Relaxed structures from a DFT study of these cases:
- Sn on Ga's site with added H near the interface of amorphous Al2O3 on amorphous InGaZnO4
- Sn on Ga's site near the interface of amorphous Al2O3 on amorphous InGaZnO4

They can include metastable forms and reference structures, such as a clean host or a free molecule. Learned potentials proposed many of the starting structures, and made any amorphous part.

A periodic cell (Al52Ga19HIn20O158SnZn20, charge +2), relaxed in HSE06:
271
Lattice="11 0 0 0 11 0 0 0 25.6374" pbc="T T T"
Ga 8.291 3.751 0.287
O 7.594 9.44 0.278
O 0.234 9.884 0.259
Zn 6.926 0.236 0.494
Zn 3.526 0.544 0.547
In 2.583 3.926 0.505
O 5.668 7.255 0.763
Ga 5.678 5.319 1.046
O 8.98 5.332 1.046
In 10.956 6.105 1.1
In 3.513 7.493 1.133
In 9.411 9.03 1.138
O 5.868 3.197 1.185
O 1.367 7.702 1.152
O 3.834 5.38 1.352
O 3.364 9.792 1.465
O 3.061 2.153 1.598
O 9.016 2.663 1.602
Zn 10.943 2.827 1.639
O 0.362 0.895 1.741
Zn 1.488 9.661 1.812
O 5.877 0.276 2.173
O 0.876 4.438 2.197
Ga 5.91 2.057 2.564
O 9.785 7.475 2.586
O 6.36 5.571 2.846
O 8.864 10.359 2.776
Zn 8.495 5.789 2.885
Ga 10.428 0.222 3.166
In 4.557 9.975 3.155
O 4.179 7.85 3.258
Ga 2.937 1.915 3.39
Zn 8.838 2.796 3.513
O 0.566 9.691 3.577
O 1.261 6.696 3.835
O 7.15 1.933 3.938
O 4.66 2.586 3.865
Zn 4.948 4.622 3.911
Ga 1.371 4.808 3.94
Ga 10.935 7.923 3.986
O 3.14 0.212 4.075
In 6.078 7.337 4.101
O 9.166 4.53 4.219
O 1.752 2.867 4.346
O 10.063 1.486 4.404
In 7.623 10.909 4.538
O 3.203 5.101 4.604
O 6.001 9.447 4.618
Zn 2.997 7.09 4.694
O 7.927 6.994 4.936
Zn 1.843 10.202 5.019
Ga 5.77 2.34 5.505
O 6.094 4.191 5.487
Zn 0.08 2.617 5.62
O 0.682 4.619 5.744
In 8.085 5.025 5.85
O 10.797 7.968 5.844
O 5.094 6.809 5.919
O 8.973 10.134 5.911
O 2.675 8.627 5.96
O 6.667 0.904 6.213
In 2.705 3.828 6.235
O 4.193 2.314 6.62
In 8.701 8.203 6.581
Zn 0.03 6.112 6.687
In 4.757 8.689 6.67
O 0.994 10.639 6.746
O 1.464 2.384 7.136
O 9.755 2.319 7.207
Zn 5.572 5.339 7.241
O 9.174 6.256 7.307
In 9.998 0.201 7.387
Zn 2.78 0.852 7.352
Sn 1.143 8.737 7.482
O 6.843 8.795 7.598
O 7.354 4.324 7.697
O 4.243 10.477 7.657
O 3.841 4.626 7.9
O 1.394 6.828 7.908
In 6.353 10.931 8.047
O 10.266 8.871 8.411
In 8.086 2.533 8.508
Ga 4.415 2.82 8.476
O 8.35 0.269 8.727
O 4.288 7.918 8.665
O 6.046 1.923 8.771
In 0.255 2.988 8.755
Zn 3.012 6.324 8.769
Zn 8.349 5.515 8.977
O 2.004 9.644 9.147
O 3.154 1.647 9.239
O 6.07 5.94 9.325
O 10.888 0.964 9.39
O 9.478 3.926 9.546
In 6.395 8.001 9.517
Ga 3.813 9.535 9.476
O 1.638 3.992 9.914
O 5.622 9.984 9.947
Zn 1.644 0.352 9.953
Ga 9.949 8.079 10.063
O 8.312 7.17 10.154
O 4.666 3.45 10.334
Ga 4.928 5.228 10.593
In 9.329 0.344 10.691
Zn 6.014 1.961 10.749
O 7.967 1.96 10.719
O 3.346 6.307 10.703
Ga 2.848 2.854 10.888
O 0.248 7.032 10.934
O 9.709 9.425 11.339
O 1.998 1.345 11.531
In 9.211 3.303 11.62
In 1.367 5.252 11.632
O 3.459 9.305 11.574
H 0.42 7.542 11.761
Ga 4.265 7.454 11.999
Zn 7.541 6.491 12.085
O 5.922 8.4 12.135
Zn 5.262 10.281 12.056
O 5.467 5.914 12.202
O 5.282 1.168 12.275
O 0.003 3.732 12.298
O 2.948 4.035 12.339
O 8.049 4.713 12.46
O 10.084 1.039 12.572
Ga 0.905 1.268 12.963
Ga 9.797 8.983 13.17
Ga 2.374 9.177 13.213
O 8.315 7.835 13.315
O 0.562 8.287 13.302
O 3.192 7.434 13.446
Zn 4.284 4.68 13.514
O 0.782 5.609 13.654
Ga 5.998 1.913 13.772
O 7.839 2.209 13.84
O 1.572 10.758 13.805
Ga 6.691 8.513 13.905
O 5.874 3.734 13.989
Al 0.088 4.045 14.119
Al 7.708 4.084 14.091
O 6.372 10.283 14.122
O 0.881 2.455 14.313
Al 0.698 7.035 14.607
O 9.562 9.995 14.661
In 9.297 1.083 14.824
O 9.43 3.951 14.835
O 3.176 9.293 15.022
O 7.404 5.61 15.051
O 4.106 5.73 15.27
Al 3.642 7.561 15.313
O 5.707 7.645 15.275
O 5.33 1.445 15.448
O 10.228 7.283 15.538
Al 1.987 10.469 15.574
O 1.987 6.842 15.744
Al 6.219 10.944 15.749
O 3.069 3.434 15.762
Al 5.785 5.764 15.859
O 0.683 4.29 16.003
Al 8.674 6.505 15.968
Al 1.389 2.539 16.054
Al 2.438 5.089 16.056
Al 9.862 9 16.167
O 7.854 0.343 16.28
O 2.234 1.023 16.269
O 8.19 8.234 16.336
O 0.55 9.66 16.308
O 10.49 1.929 16.44
Al 4.587 2.799 16.406
Al 9.77 3.619 16.663
O 5.713 4.155 16.76
O 5.556 9.75 16.832
Al 6.537 8.225 16.978
O 8.047 2.884 17.239
O 8.919 5.211 17.181
O 3.933 7.691 17.28
O 6.602 6.407 17.411
Al 7.25 4.414 17.614
O 2.764 10.21 17.675
Al 7.888 1.229 17.801
O 2.5 5.237 17.825
O 4.267 1.999 17.926
Al 4.197 9.322 17.856
O 1.521 2.61 18.016
Al 1.031 9.623 18.021
Al 2.633 1.088 18.115
Al 2.709 6.901 18.322
O 10.148 9.13 18.391
O 10.318 3.558 18.471
O 6.466 0.592 18.642
Al 10.881 1.828 18.632
Al 1.147 4.333 18.636
O 1.362 7.998 18.554
O 6.75 8.52 18.741
O 0.861 0.224 18.789
O 9.32 0.866 18.754
O 0.12 5.786 18.867
Al 9.454 5.096 19.196
Al 7.204 6.807 19.181
Al 10.694 7.475 19.244
O 7.462 4.798 19.334
O 8.947 6.882 19.33
Al 5.099 1.566 19.461
O 4.546 9.373 19.636
Al 9.471 10.317 19.587
Al 6.37 10.009 19.791
O 3.321 0.927 19.863
O 3.445 6.762 19.929
O 1.871 4.259 20.332
O 0.453 1.931 20.412
O 5.969 2.853 20.447
O 5.945 6.427 20.387
O 7.996 10.199 20.477
Al 0.968 0.204 20.674
Al 4.829 7.797 20.746
Al 6.142 4.661 20.804
O 2.082 9.776 20.843
O 5.554 0.403 20.869
O 9.768 4.747 20.92
Al 3.749 10.524 20.911
O 0.108 7.517 20.972
O 10.452 10.334 21.012
Al 2.932 5.503 21.051
Al 1.28 3.016 21.462
O 6.177 8.838 21.461
O 4.357 4.619 21.663
Al 6.586 1.711 21.802
Al 0.03 5.827 21.786
Al 1.663 8.187 21.762
O 3.601 8.198 22.032
O 1.788 6.286 22.141
Al 7.595 9.645 22.106
O 8.26 2.373 22.225
O 7.189 4.88 22.312
Al 8.887 4.228 22.379
O 0.959 0.485 22.481
O 2.667 2.475 22.505
O 0.385 3.958 22.625
O 3.838 10.94 22.722
Al 10.595 10.235 22.82
Al 4.121 3.392 22.919
O 6.985 0.125 22.984
O 9.048 9.082 22.965
O 5.602 2.446 23.111
O 9.766 5.969 23.068
Al 2.428 0.851 23.262
O 0.756 8.87 23.268
Al 6.587 5.771 23.721
O 5.038 6.46 23.73
Al 4.124 7.907 23.668
Al 5.334 10.821 23.665
Al 8.7 1.734 23.829
Al 9.264 7.481 23.767
O 9.976 0.522 24.152
O 9.3 3.551 24.202
O 7.575 7.172 24.233
Al 0.097 3.885 24.324
O 5.351 9.139 24.259
O 4.054 3.483 24.695
O 2.8 8.02 24.792
O 2.082 0.502 24.912
Al 5.704 2.645 25.001
Al 1.023 8.397 25.007
O 5.178 0.818 25.142
O 7.491 1.954 25.133
O 6.681 4.628 25.124
O 1.018 5.079 25.216
O 10.262 7.651 25.233
Al 6.528 8.219 25.222
O 0.528 2.532 25.361
Al 0.389 0.707 25.482
